Relaxed structures from a DFT study of a Ga vacancy near the interface of Al2O3 on GaN(0001)

They can include metastable forms and reference structures, such as a clean host or a free molecule. Learned potentials proposed many of the starting structures, and made any amorphous part.

A periodic cell (Al52Ga74H4N75O79, charge +2, net moment 1 μB), relaxed in r2SCAN:
284
Lattice="11.4785 0 0 -0.4415 11.47 0 -0.3313 -0.3754 23.6772" pbc="T T T"
N 7.863 5.502 0.048
N 0.796 10.096 0.04
N 8.744 2.465 0.112
N 2.53 4.011 0.088
N 10.954 4.794 0.13
N 6.542 0.184 0.228
N 0.339 1.699 0.186
N 4.752 6.269 0.162
N 6.966 8.56 0.154
N 3.909 9.373 0.184
N 1.687 7.071 0.253
N 10.047 7.837 0.302
N 9.153 10.894 0.289
Ga 5.161 1.492 0.665
Ga 2.161 2.201 0.693
Ga 7.357 3.742 0.666
Ga 4.315 4.477 0.745
Ga 2.55 10.636 0.728
Ga 8.301 0.744 0.84
Ga 10.476 3.017 0.76
Ga 1.227 5.25 0.788
Ga 9.577 6.009 0.799
Ga 6.555 6.756 0.76
Ga 3.49 7.581 0.799
Ga 0.345 8.367 0.825
Ga 5.673 9.84 0.809
Ga 10.967 11.35 0.778
Ga 8.685 9.091 0.879
N 5.19 1.462 2.665
N 2.114 2.221 2.672
N 10.505 2.989 2.722
N 7.398 3.744 2.679
N 4.31 4.507 2.717
N 1.231 5.277 2.738
N 6.533 6.802 2.729
N 3.448 7.581 2.745
N 2.55 10.645 2.7
N 10.956 11.401 2.73
N 8.289 0.715 2.776
N 9.614 6.029 2.764
N 0.358 8.348 2.775
N 8.725 9.109 2.816
N 5.654 9.878 2.755
Ga 3.437 0.961 3.324
Ga 0.359 1.721 3.345
Ga 5.643 3.234 3.325
Ga 2.553 3.994 3.347
Ga 7.835 5.512 3.343
Ga 4.767 6.289 3.342
Ga 3.875 9.378 3.343
Ga 6.51 0.207 3.352
Ga 8.73 2.506 3.361
Ga 10.95 4.762 3.366
Ga 1.689 7.054 3.356
Ga 10.058 7.818 3.363
Ga 6.948 8.584 3.379
Ga 0.805 10.146 3.361
Ga 9.183 10.913 3.366
N 6.523 0.211 5.314
N 3.428 0.974 5.295
N 0.354 1.723 5.32
N 8.746 2.501 5.334
N 5.644 3.254 5.3
N 2.54 4.013 5.32
N 10.952 4.767 5.341
N 7.842 5.536 5.314
N 4.767 6.313 5.309
N 1.686 7.056 5.316
N 6.955 8.607 5.338
N 3.873 9.385 5.306
N 0.798 10.152 5.316
N 9.19 10.92 5.332
N 10.059 7.829 5.358
Ga 8.289 0.715 5.944
Ga 5.188 1.477 5.934
Ga 7.402 3.758 5.947
Ga 4.312 4.527 5.918
Ga 9.604 6.013 5.903
Ga 6.528 6.816 5.943
Ga 3.451 7.597 5.919
Ga 0.387 8.358 5.858
Ga 8.717 9.144 5.887
Ga 5.633 9.903 5.936
Ga 2.565 10.669 5.933
Ga -0.08 -0.051 5.959
Ga 2.111 2.235 5.967
Ga 10.515 2.983 5.975
Ga 1.231 5.286 5.97
N 0.373 8.357 7.834
N -0.062 -0.071 7.939
N 8.305 0.698 7.913
N 5.175 1.484 7.89
N 2.1 2.252 7.943
N 7.417 3.774 7.915
N 4.3 4.554 7.873
N 9.606 6.046 7.926
N 6.544 6.841 7.909
N 3.436 7.619 7.881
N 8.747 9.139 7.897
N 5.645 9.916 7.895
N 2.555 10.672 7.894
N 10.529 2.988 7.958
N 1.205 5.317 7.971
Ga 10.081 7.848 8.131
Ga 6.513 0.242 8.535
Ga 8.742 2.483 8.528
Ga 5.618 3.272 8.486
Ga 4.758 6.335 8.49
Ga 1.686 7.117 8.496
Ga 6.966 8.643 8.495
Ga 3.878 9.405 8.515
Ga 0.822 10.109 8.502
Ga 9.207 10.917 8.549
Ga 3.421 0.976 8.574
Ga 0.367 1.695 8.622
Ga 2.559 4.036 8.562
Ga 10.913 4.78 8.588
Ga 7.835 5.557 8.565
N 5.581 3.294 10.413
N 4.737 6.382 10.419
N 6.981 8.685 10.437
N 6.493 0.298 10.489
N 3.354 0.955 10.536
N 8.75 2.485 10.477
N 2.526 4.117 10.529
N 7.809 5.56 10.543
N 1.584 7.377 10.52
N 3.892 9.436 10.457
N 0.901 9.765 10.485
N 9.259 10.889 10.502
N 0.371 1.579 10.624
N 10.861 4.782 10.582
N 0.538 8.391 10.729
Ga 7.332 3.695 11.041
Ga 4.341 4.609 11.092
Ga 1.16 5.417 11.08
Ga 6.481 6.888 11.103
Ga 3.484 7.695 11.126
Ga 5.619 9.985 11.058
Ga 8.27 0.732 11.168
Ga 5.116 1.551 11.165
Ga 2.111 2.288 11.231
Ga 10.506 2.864 11.168
Ga 2.576 10.616 11.224
Ga 8.527 9.357 11.256
Ga -0.453 11.161 11.284
Ga 9.432 5.613 11.53
H 8.347 0.5 12.684
O 6.661 7.401 12.838
O 9.197 8.798 12.806
O 4.797 1.972 12.921
O 7.32 3.376 12.859
O 4.789 4.8 12.913
O 1.068 5.101 12.872
O 3.915 7.517 12.895
O 5.39 9.986 12.875
O -0.155 10.706 13.044
O 1.829 2.525 13.06
O 10.362 3.055 13.064
O 2.605 10.859 13.079
O 9.003 6.005 13.231
O 0.236 7.824 13.575
Al 8.212 7.631 13.735
Al 5.599 3.318 13.762
Al 0.479 3.636 13.841
Al 5.354 8.368 13.836
Al 8.692 2.901 13.924
Al 4.046 6.072 13.943
Al 4.203 10.857 13.938
Al 0.849 6.362 14.112
Al 10.75 9.208 14.055
Al 1.18 11.237 14.32
Al 2.829 2.461 14.561
O 8.648 1.288 14.69
O 2.491 6.124 14.818
O -0.307 5.132 14.874
O 7.002 8.614 14.855
O 5.52 0.469 14.993
O 4.145 3.613 15.009
O 5.139 6.866 15.04
O 4.284 9.402 14.973
O 0.375 0.876 15.068
Al 9.316 5.678 15.059
O 9.495 7.541 15.149
O 9.477 10.206 15.119
O 3.019 0.796 15.212
O 6.673 2.944 15.204
Al 10.138 0.479 15.336
O 8.967 3.954 15.255
O 0.765 9.807 15.305
O 1.367 3.179 15.402
Al 7.03 1.133 15.574
O 7.501 5.877 15.745
Al 8.018 9.613 15.94
Al 6.522 7.309 16.163
Al 7.436 4.157 16.357
Al 4.498 0.838 16.5
O 7.302 11.081 16.528
Al 0.611 1.947 16.628
Al 2.438 6.476 16.553
Al -0.142 4.997 16.671
Al 4.066 9.144 16.665
O 10.319 1.369 16.838
Al 4.34 3.955 16.754
O 2.57 8.214 16.839
O 0.758 6.432 16.88
Al 0.994 9.159 16.904
O 9.746 5.782 16.987
Al 9.602 7.574 17.067
O 7.96 8.279 17.122
O 6.163 1.408 17.186
O 3.82 2.356 17.288
O 5.914 4.469 17.409
O 5.311 8.027 17.355
O 10.775 8.873 17.416
O 3.964 10.747 17.446
O -0.058 3.485 17.538
O 3.244 5.202 17.457
O 8.505 3.777 17.818
Al 9.592 2.426 18.03
Al 7.169 0.342 18.063
O 1.508 1.354 18.082
O 1.563 9.853 18.498
Al 9.06 5.317 18.723
O 8.503 1.164 18.761
Al 3.311 2.314 18.981
O 9.698 7.199 19
Al 5.068 7.666 19.079
Al 10.279 9.296 19.107
Al 1.53 -0.022 19.212
Al 5.888 4.625 19.235
O 5.908 10.772 19.226
O -0.628 11.004 19.31
Al 0.304 3.439 19.421
O 2.124 3.653 19.357
Al 2.923 5.304 19.394
O 3.744 8.806 19.43
O 8.687 10.102 19.36
Al 4.09 10.648 19.356
O 10.571 2.161 19.529
O 10.715 4.94 19.468
O 4.646 6.002 19.455
O 1.672 6.633 19.458
O 3.392 0.602 19.604
Al 9.86 0.476 19.692
O 4.799 3.259 19.688
O 7.534 5.202 19.721
Al 1.94 8.437 19.66
Al -0.194 6.655 19.824
O 6.501 8.079 19.942
Al 7.113 9.672 19.861
O 0.107 8.491 20.081
O 1.576 -0.277 21.144
O 0.533 3.607 21.334
O 3.035 5.128 21.311
O 3.981 10.623 21.323
O 9.318 0.619 21.423
O 6.727 2.074 21.357
O 5.807 4.762 21.535
O 2.034 8.648 21.478
O 3.403 2.281 21.566
Al 5.236 2.929 21.564
O 8.962 3.854 21.587
O 10.784 6.315 21.567
O 7.235 9.755 21.634
Al 3.165 0.456 21.672
Al 7.604 5.129 21.653
O 8.023 6.918 21.738
O 4.83 7.643 21.749
O 10.028 9.26 21.755
Al 0.47 9.594 21.762
Al 8.348 2.127 21.893
Al 2.234 3.634 21.875
Al 10.606 4.517 21.919
Al 6.631 8.066 21.885
Al 4.478 5.894 21.968
Al 3.665 9.005 22.002
Al 9.631 7.525 22.147
Al 8.757 10.47 22.144
H -0.013 1.309 22.841
H 6.246 -0.215 22.883
H 1.348 6.725 22.91
N 3.095 0.518 23.654
N 5.262 2.872 23.658

A periodic cell (Al52Ga74H4N75O79, charge +1), relaxed in r2SCAN:
284
Lattice="11.4785 0 0 -0.4415 11.47 0 -0.3313 -0.3754 23.6772" pbc="T T T"
N 7.855 5.501 0.043
N 0.789 10.096 0.041
N 8.736 2.464 0.112
N 2.519 4.011 0.095
N 10.949 4.793 0.127
N 6.532 0.181 0.231
N 0.33 1.696 0.197
N 4.742 6.269 0.166
N 6.956 8.559 0.153
N 3.898 9.372 0.192
N 1.678 7.068 0.258
N 10.041 7.837 0.296
N 9.148 10.895 0.287
Ga 5.152 1.491 0.672
Ga 2.153 2.199 0.702
Ga 7.349 3.743 0.67
Ga 2.538 10.634 0.741
Ga 8.293 0.741 0.843
Ga 10.468 3.018 0.766
Ga 4.307 4.476 0.751
Ga 1.216 5.25 0.803
Ga 9.568 6.008 0.797
Ga 6.548 6.754 0.765
Ga 3.477 7.579 0.81
Ga 0.337 8.366 0.829
Ga 5.664 9.836 0.818
Ga 10.96 11.345 0.792
Ga 8.677 9.089 0.876
N 5.174 1.456 2.669
N 2.103 2.215 2.68
N 10.493 2.988 2.725
N 7.385 3.74 2.68
N 4.297 4.502 2.72
N 6.519 6.796 2.731
N 2.53 10.637 2.716
N 10.946 11.39 2.745
N 8.277 0.708 2.775
N 1.216 5.277 2.753
N 9.6 6.023 2.752
N 3.427 7.575 2.757
N 0.345 8.344 2.773
N 8.71 9.104 2.803
N 5.639 9.871 2.76
Ga 3.423 0.952 3.339
Ga 5.63 3.228 3.331
Ga 6.498 0.201 3.358
Ga 0.345 1.717 3.352
Ga 8.717 2.499 3.365
Ga 2.539 3.989 3.357
Ga 10.928 4.764 3.385
Ga 7.829 5.509 3.356
Ga 4.753 6.284 3.35
Ga 1.664 7.057 3.385
Ga 10.041 7.811 3.364
Ga 6.942 8.579 3.389
Ga 3.862 9.371 3.357
Ga 0.786 10.126 3.394
Ga 9.166 10.899 3.379
N 6.507 0.203 5.314
N 3.411 0.955 5.313
N 0.339 1.72 5.322
N 8.732 2.488 5.329
N 5.628 3.24 5.301
N 2.526 4 5.327
N 7.835 5.53 5.317
N 4.741 6.305 5.312
N 10.033 7.817 5.316
N 6.947 8.599 5.335
N 3.858 9.376 5.322
N 9.169 10.899 5.334
N 10.925 4.773 5.353
N 1.649 7.061 5.353
N 0.77 10.12 5.361
Ga 7.393 3.751 5.948
Ga 4.301 4.516 5.927
Ga 6.514 6.808 5.94
Ga 3.428 7.589 5.931
Ga 0.295 8.323 5.942
Ga 8.725 9.104 5.941
Ga 5.631 9.891 5.943
Ga 11.367 -0.052 5.95
Ga 8.276 0.701 5.95
Ga 5.177 1.464 5.951
Ga 2.095 2.222 5.981
Ga 10.495 2.986 5.979
Ga 1.21 5.272 5.971
Ga 9.589 6.049 5.971
Ga 2.546 10.648 5.951
N -0.09 -0.06 7.937
N 8.29 0.692 7.91
N 5.159 1.461 7.906
N 7.399 3.749 7.903
N 4.292 4.534 7.878
N 9.582 6.06 7.935
N 6.516 6.826 7.887
N 3.412 7.61 7.904
N 0.266 8.317 7.928
N 8.733 9.117 7.88
N 5.628 9.911 7.891
N 2.523 10.643 7.941
N 2.088 2.233 7.955
N 10.516 2.984 7.953
N 1.197 5.296 7.975
Ga 1.65 7.098 8.44
Ga 0.757 10.094 8.391
Ga 8.73 2.472 8.539
Ga 5.616 3.252 8.502
Ga 4.752 6.317 8.494
Ga 6.958 8.629 8.493
Ga 3.887 9.393 8.545
Ga 9.173 10.885 8.544
Ga 6.512 0.225 8.556
Ga 3.409 0.962 8.601
Ga 0.344 1.702 8.635
Ga 2.555 4.017 8.566
Ga 10.878 4.788 8.578
Ga 7.814 5.538 8.551
Ga 9.965 7.823 8.698
N 5.6 3.273 10.426
N 4.75 6.355 10.418
N 7.024 8.652 10.417
N 6.528 0.283 10.51
N 8.759 2.455 10.477
N 2.542 4.092 10.528
N 7.777 5.518 10.511
N 3.985 9.434 10.474
N 9.265 10.797 10.48
N 3.369 0.937 10.559
N 0.355 1.615 10.635
N 10.859 4.825 10.557
N 1.681 7.377 10.625
N 0.732 8.382 10.623
N 1.018 9.636 10.659
Ga 8.902 8.924 10.947
Ga 7.373 3.698 11.053
Ga 4.362 4.589 11.094
Ga 1.162 5.369 11.057
Ga 6.506 6.88 11.073
Ga 3.579 7.697 11.139
Ga 5.757 9.944 11.076
Ga 8.331 0.649 11.166
Ga 5.155 1.538 11.182
Ga 2.117 2.271 11.241
Ga 10.48 2.951 11.159
Ga 9.466 6.001 11.306
Ga 2.69 10.603 11.27
Ga -0.563 11.263 11.324
H 8.463 0.561 12.691
O 6.647 7.397 12.823
O 9.202 8.891 12.788
O 4.805 1.975 12.933
O 7.323 3.36 12.87
O 4.794 4.8 12.916
O 1.108 5.102 12.856
O 3.924 7.519 12.918
O 5.409 9.981 12.88
O -0.117 10.732 13.016
O 1.841 2.526 13.067
O 10.395 3.04 13.066
O 9.03 6.09 13.126
O 2.645 10.871 13.114
O 0.257 7.855 13.49
Al 8.222 7.696 13.656
Al 5.613 3.326 13.759
Al 0.49 3.651 13.825
Al 5.369 8.36 13.83
Al 8.729 2.908 13.889
Al 4.249 10.848 13.945
Al 4.051 6.066 13.953
Al 10.701 9.202 13.984
Al 0.857 6.392 14.057
Al 1.639 -0.226 14.328
Al 2.831 2.479 14.57
O 8.652 1.323 14.718
O -0.302 5.175 14.838
O 2.48 6.148 14.813
O 7.01 8.623 14.838
Al 9.315 5.717 14.95
O 5.525 0.481 15.004
O 4.137 3.644 15.009
O 4.307 9.401 14.982
O 0.381 0.881 15.069
O 5.14 6.862 15.053
O 9.524 7.573 15.113
O 9.485 10.226 15.111
O 3.01 0.824 15.242
O 6.652 2.967 15.231
O 8.971 3.993 15.203
Al 10.142 0.492 15.338
O 0.783 9.807 15.292
O 1.357 3.2 15.4
Al 7.031 1.163 15.584
O 7.515 5.9 15.713
Al 8.022 9.629 15.916
Al 6.537 7.322 16.144
Al 7.456 4.191 16.329
Al 4.496 0.847 16.503
O 7.305 11.09 16.526
Al 0.615 1.957 16.622
Al -0.165 5.005 16.637
Al 2.425 6.476 16.551
Al 4.07 9.142 16.668
O 10.331 1.366 16.848
Al 4.359 3.973 16.75
O 2.57 8.214 16.846
O 0.755 6.416 16.91
Al 1 9.176 16.894
O 9.737 5.799 16.971
Al 9.615 7.586 17.023
O 7.976 8.293 17.1
O 6.159 1.409 17.2
O 3.831 2.376 17.287
O 5.93 4.498 17.407
O 5.327 8.037 17.355
O 10.786 8.88 17.407
O 3.963 10.75 17.447
O -0.073 3.497 17.526
O 3.254 5.215 17.456
O 8.513 3.788 17.793
Al 9.597 2.436 18.023
Al 7.174 0.342 18.062
O 1.514 1.371 18.087
O 1.567 9.865 18.496
Al 9.063 5.335 18.702
O 8.504 1.174 18.759
Al 3.302 2.322 18.971
O 9.702 7.217 18.995
Al 5.07 7.671 19.073
Al 10.273 9.29 19.095
Al 1.527 -0.015 19.21
Al 5.891 4.634 19.229
O 5.909 10.777 19.229
O 2.12 3.666 19.348
O -0.63 11.005 19.302
Al 0.301 3.454 19.41
Al 2.925 5.311 19.389
O 3.746 8.811 19.427
O 8.684 10.107 19.359
Al 4.088 10.654 19.352
O 10.574 2.169 19.526
O 10.708 4.948 19.466
O 4.648 6.01 19.46
O 1.676 6.64 19.468
O 3.393 0.61 19.605
Al 9.861 0.482 19.685
O 4.795 3.27 19.688
O 7.54 5.203 19.716
Al 1.94 8.444 19.656
Al -0.194 6.662 19.815
O 6.498 8.083 19.945
Al 7.112 9.675 19.862
O 0.109 8.5 20.077
O 1.571 -0.27 21.143
O 0.532 3.615 21.329
O 3.035 5.128 21.313
O 3.975 10.627 21.326
O 9.317 0.624 21.419
O 6.723 2.081 21.357
O 5.805 4.768 21.536
O 2.031 8.657 21.477
O 3.397 2.285 21.57
Al 5.231 2.936 21.561
O 8.96 3.855 21.589
O 10.784 6.32 21.562
O 7.234 9.757 21.635
Al 3.16 0.46 21.675
Al 7.603 5.131 21.65
O 8.02 6.921 21.736
O 4.823 7.648 21.753
O 10.026 9.263 21.753
Al 0.466 9.598 21.76
Al 8.344 2.13 21.894
Al 2.228 3.639 21.882
Al 10.604 4.521 21.916
Al 6.627 8.069 21.887
Al 4.474 5.898 21.971
Al 3.659 9.009 22.01
Al 9.629 7.527 22.143
Al 8.757 10.474 22.143
H 6.234 -0.22 22.887
H -0.021 1.301 22.852
H 1.34 6.717 22.914
N 3.086 0.516 23.659
N 5.253 2.871 23.659

A periodic cell (Al52Ga74H4N75O79, charge +1, net moment 2 μB), relaxed in r2SCAN:
284
Lattice="11.4785 0 0 -0.4415 11.47 0 -0.3313 -0.3754 23.6772" pbc="T T T"
N 7.861 5.502 0.043
N 0.793 10.094 0.036
N 8.739 2.464 0.104
N 2.525 4.01 0.085
N 10.952 4.794 0.113
N 6.964 8.558 0.15
N 6.539 0.18 0.223
N 0.335 1.695 0.182
N 4.75 6.268 0.159
N 1.685 7.069 0.246
N 3.906 9.371 0.185
N 10.045 7.838 0.292
N 9.151 10.893 0.282
Ga 5.157 1.49 0.664
Ga 2.158 2.199 0.69
Ga 10.474 3.019 0.75
Ga 7.353 3.743 0.662
Ga 4.311 4.477 0.742
Ga 2.543 10.632 0.732
Ga 8.299 0.741 0.837
Ga 1.221 5.251 0.786
Ga 9.577 6.011 0.791
Ga 6.553 6.756 0.76
Ga 3.484 7.578 0.802
Ga 0.342 8.365 0.821
Ga 5.67 9.836 0.81
Ga 10.964 11.345 0.782
Ga 8.684 9.089 0.876
N 5.188 1.455 2.66
N 2.114 2.215 2.665
N 10.504 2.986 2.708
N 7.398 3.741 2.67
N 4.31 4.503 2.709
N 1.231 5.277 2.735
N 9.615 6.028 2.747
N 6.532 6.8 2.724
N 3.441 7.573 2.746
N 2.543 10.635 2.703
N 10.957 11.39 2.731
N 8.288 0.708 2.768
N 0.358 8.343 2.763
N 8.726 9.103 2.803
N 5.654 9.87 2.752
Ga 3.436 0.951 3.33
Ga 0.357 1.714 3.345
Ga 5.645 3.227 3.326
Ga 2.553 3.987 3.349
Ga 7.844 5.51 3.348
Ga 4.768 6.283 3.349
Ga 6.512 0.199 3.359
Ga 8.732 2.498 3.36
Ga 10.946 4.759 3.372
Ga 1.678 7.055 3.382
Ga 10.063 7.815 3.377
Ga 6.959 8.58 3.393
Ga 3.876 9.369 3.353
Ga 0.799 10.126 3.389
Ga 9.181 10.899 3.379
N 6.52 0.202 5.31
N 3.428 0.963 5.289
N 0.351 1.72 5.303
N 8.744 2.49 5.318
N 5.646 3.246 5.289
N 2.544 4.002 5.309
N 10.946 4.765 5.325
N 7.85 5.535 5.3
N 4.765 6.307 5.303
N 1.669 7.061 5.335
N 10.066 7.827 5.332
N 6.966 8.606 5.336
N 3.875 9.376 5.304
N 0.787 10.129 5.338
N 9.183 10.905 5.326
Ga 5.188 1.471 5.944
Ga 7.408 3.759 5.947
Ga 4.314 4.521 5.926
Ga 9.612 6.037 5.947
Ga 6.534 6.815 5.947
Ga 3.442 7.59 5.936
Ga 2.559 10.655 5.948
Ga 11.385 -0.051 5.967
Ga 8.289 0.705 5.957
Ga 2.105 2.224 5.971
Ga 10.511 2.986 5.977
Ga 1.225 5.274 5.975
Ga 0.348 8.342 5.965
Ga 8.743 9.119 5.953
Ga 5.636 9.891 5.954
N -0.082 -0.053 7.914
N 8.298 0.694 7.909
N 5.181 1.479 7.888
N 2.1 2.228 7.932
N 10.523 2.981 7.937
N 7.42 3.765 7.893
N 4.313 4.54 7.869
N 1.217 5.279 7.939
N 9.614 6.036 7.891
N 6.551 6.838 7.89
N 3.441 7.605 7.88
N 0.354 8.342 7.941
N 8.766 9.124 7.897
N 5.636 9.906 7.9
N 2.559 10.663 7.889
Ga 8.742 2.477 8.541
Ga 5.642 3.263 8.502
Ga 4.778 6.328 8.493
Ga 1.691 7.074 8.53
Ga 10.063 7.812 8.529
Ga 6.987 8.641 8.514
Ga 3.869 9.389 8.539
Ga 0.803 10.134 8.526
Ga 6.517 0.227 8.552
Ga 3.431 0.963 8.584
Ga 0.354 1.7 8.634
Ga 2.572 4.006 8.556
Ga 10.91 4.775 8.584
Ga 7.854 5.55 8.56
Ga 9.202 10.904 8.572
N 5.638 3.293 10.421
N 4.798 6.354 10.414
N 9.81 7.697 10.437
N 6.986 8.698 10.441
N 0.888 10.367 10.431
N 6.493 0.278 10.496
N 3.416 0.982 10.536
N 8.742 2.479 10.474
N 2.6 4.012 10.517
N 7.822 5.552 10.517
N 1.877 6.914 10.463
N 3.862 9.412 10.483
N 9.227 10.914 10.52
N 0.35 1.687 10.628
N 10.876 4.772 10.559
Ga 7.394 3.743 11.063
Ga 4.383 4.59 11.084
Ga 1.2 5.23 11.066
Ga 6.535 6.896 11.088
Ga 3.531 7.642 11.136
Ga 8.756 9.164 11.131
Ga 5.646 9.954 11.066
Ga 8.282 0.702 11.175
Ga 5.167 1.564 11.174
Ga 2.128 2.25 11.239
Ga 10.469 2.957 11.16
Ga 2.597 10.668 11.243
Ga -0.086 -0.142 11.324
Ga 9.545 5.999 11.342
H 8.321 0.619 12.705
O 6.644 7.403 12.842
O 4.821 1.973 12.931
O 7.324 3.389 12.879
O 4.783 4.798 12.915
O 1.083 5.053 12.876
O 3.914 7.507 12.913
O 9.12 8.972 12.923
O 5.373 9.98 12.879
O 1.832 2.492 13.076
O 10.377 3.02 13.08
O -0.187 10.759 13.07
O 2.605 10.889 13.102
O 9.035 6.099 13.153
O 0.2 7.852 13.507
Al 8.204 7.685 13.706
Al 5.61 3.331 13.756
Al 0.473 3.619 13.838
Al 5.344 8.36 13.831
Al 8.716 2.899 13.902
Al 4.207 10.853 13.938
Al 4.03 6.059 13.952
Al 0.83 6.377 14.039
Al 10.671 9.239 14.015
Al 1.606 -0.225 14.323
Al 2.819 2.471 14.579
O 8.644 1.315 14.742
O 2.451 6.156 14.807
O -0.318 5.175 14.857
O 6.976 8.619 14.875
O 5.51 0.468 15.006
O 4.124 3.645 15.006
Al 9.306 5.706 14.956
O 4.269 9.399 14.976
O 0.375 0.881 15.113
O 5.114 6.854 15.061
O 3.004 0.816 15.247
O 6.642 2.961 15.232
O 8.962 3.983 15.223
O 9.503 7.559 15.152
O 9.481 10.224 15.206
O 0.773 9.802 15.299
Al 10.133 0.49 15.37
O 1.348 3.196 15.413
Al 7.013 1.154 15.587
O 7.499 5.894 15.718
Al 7.996 9.623 15.951
Al 6.512 7.311 16.153
Al 7.446 4.184 16.333
Al 4.481 0.842 16.499
Al 2.408 6.473 16.547
O 7.271 11.086 16.546
Al 0.604 1.962 16.643
Al -0.177 5.006 16.648
Al 4.347 3.972 16.747
Al 4.053 9.14 16.662
O 10.32 1.37 16.878
O 0.748 6.405 16.946
O 2.556 8.209 16.856
Al 0.989 9.171 16.901
O 9.725 5.791 17.002
Al 9.598 7.58 17.038
O 7.956 8.283 17.132
O 6.138 1.416 17.203
O 3.813 2.376 17.283
O 5.917 4.496 17.406
O 5.306 8.035 17.359
O 10.784 8.862 17.426
O -0.079 3.502 17.544
O 3.247 5.216 17.457
O 3.953 10.745 17.45
O 8.493 3.785 17.81
Al 9.573 2.436 18.042
Al 7.15 0.352 18.071
O 1.508 1.389 18.119
O 1.564 9.867 18.502
Al 9.054 5.332 18.715
O 8.483 1.172 18.776
Al 3.282 2.317 18.963
O 9.697 7.214 19.022
Al 5.063 7.669 19.074
Al 10.269 9.284 19.105
Al 1.521 -0.017 19.221
Al 5.883 4.629 19.222
O 5.898 10.775 19.236
Al 4.081 10.65 19.349
O -0.634 11.003 19.307
Al 0.295 3.442 19.414
O 2.116 3.668 19.361
Al 2.919 5.312 19.386
O 3.742 8.808 19.441
O 8.683 10.107 19.367
O 10.557 2.167 19.538
O 10.694 4.936 19.503
O 4.643 6.008 19.468
O 1.672 6.639 19.48
O 3.39 0.608 19.61
Al 9.853 0.476 19.683
O 4.789 3.266 19.686
O 7.527 5.204 19.721
Al 1.937 8.443 19.657
Al -0.194 6.659 19.819
O 6.494 8.079 19.944
Al 7.107 9.672 19.855
O 0.11 8.502 20.086
O 1.569 -0.27 21.148
O 0.531 3.598 21.334
O 3.032 5.129 21.315
O 3.977 10.627 21.328
O 9.314 0.62 21.42
O 6.718 2.072 21.356
Al 5.228 2.932 21.548
O 5.804 4.76 21.541
O 2.032 8.655 21.481
O 3.4 2.283 21.573
O 8.952 3.853 21.586
Al 7.599 5.129 21.644
O 10.794 6.325 21.571
O 7.23 9.755 21.632
Al 3.163 0.458 21.667
O 8.02 6.917 21.736
O 4.827 7.645 21.755
O 10.023 9.263 21.753
Al 0.466 9.594 21.755
Al 8.343 2.127 21.883
Al 2.23 3.635 21.869
Al 10.602 4.522 21.89
Al 6.628 8.066 21.88
Al 4.475 5.896 21.96
Al 3.663 9.007 21.999
Al 9.629 7.527 22.137
Al 8.753 10.471 22.136
H -0.014 1.3 22.837
H 6.24 -0.22 22.878
H 1.348 6.722 22.903
N 3.092 0.514 23.654
N 5.259 2.869 23.655
